Relaxed surfaces of LiTe2In2As2Ga (P-4m2)

Miller indices refer to the conventional cell with roughly a = 4.3 Å, c = 12.5 Å. A slab's termination, or an adsorbate's site, needn't be the most stable one. Unless it was free, the lattice is the bulk crystal's, which may come from another functional.

A (114) slab (10 As, 5 Ga, 10 In, 5 Li and 10 Te atoms), relaxed in r2SCAN+rVV10:
40
Lattice="6.0322 0 0 0 17.4156 0 0 0 23.4344" pbc="T T F"
Te 4.633 6.831 6.678
Te 4.414 11.677 7.035
As 4.595 2.286 7.245
Li 5.758 9.221 7.275
As 4.268 15.971 7.564
In 5.699 4.602 7.72
In 5.709 13.901 8.021
Ga 5.715 0.4 8.212
Li 3.309 7.085 9.04
Te 1.588 9.247 9.247
In 3.156 2.449 9.466
Te 1.756 4.867 9.515
In 3.089 11.562 9.505
As 1.609 0.309 9.699
Ga 3.088 15.727 9.728
As 1.586 13.727 9.769
Te 4.572 7.079 11.532
In 0.079 9.384 11.586
Li 0.176 4.879 11.717
As 4.588 11.569 11.685
Ga 0.034 13.587 11.717
As 4.588 15.605 11.749
In 0.079 0.375 11.849
Te 4.572 2.679 11.902
As 1.609 9.45 13.735
Ga 3.088 11.447 13.706
As 1.586 13.447 13.666
Te 1.756 4.892 13.919
In 3.089 15.613 13.93
In 3.156 7.309 13.968
Te 1.588 0.512 14.187
Li 3.309 2.673 14.395
Ga 5.715 9.359 15.223
In 5.709 13.273 15.414
In 5.699 5.157 15.715
As 4.268 11.203 15.87
Li 5.758 0.538 16.16
As 4.595 7.472 16.189
Te 4.414 15.498 16.4
Te 4.633 2.928 16.756

A (001) slab (8 As, 4 Ga, 8 In, 4 Li and 8 Te atoms), relaxed in r2SCAN+rVV10 with the first 18 atoms held:
32
Lattice="6.0322 0 0 0 6.0322 0 0 0 39.4599" pbc="T T F"
Ga 0 0 13.45
Ga 3.016 3.016 13.45
As 1.508 1.508 14.765
As 4.524 4.524 14.765
In 3.016 0 16.306
In 0 3.016 16.306
Te 4.524 1.508 18.077
Te 1.508 4.524 18.077
Li 0 0 19.73
Li 3.016 3.016 19.73
Te 1.508 1.508 21.382
Te 4.524 4.524 21.382
In 3.016 0 23.154
In 0 3.016 23.154
As 4.524 1.508 24.695
As 1.508 4.524 24.695
Ga 0 0 26.01
Ga 3.016 3.016 26.01
Li 0 0 7.895
Te 1.686 1.686 8.81
Te 4.346 4.346 8.81
In 3.016 0 10.588
In 0 3.016 10.588
As 4.532 1.5 12.134
As 1.5 4.532 12.134
As 1.516 1.516 27.326
As 4.516 4.516 27.326
In 3.016 0 28.872
In 0 3.016 28.872
Te 4.702 1.33 30.65
Te 1.33 4.702 30.65
Li 3.016 3.016 31.565
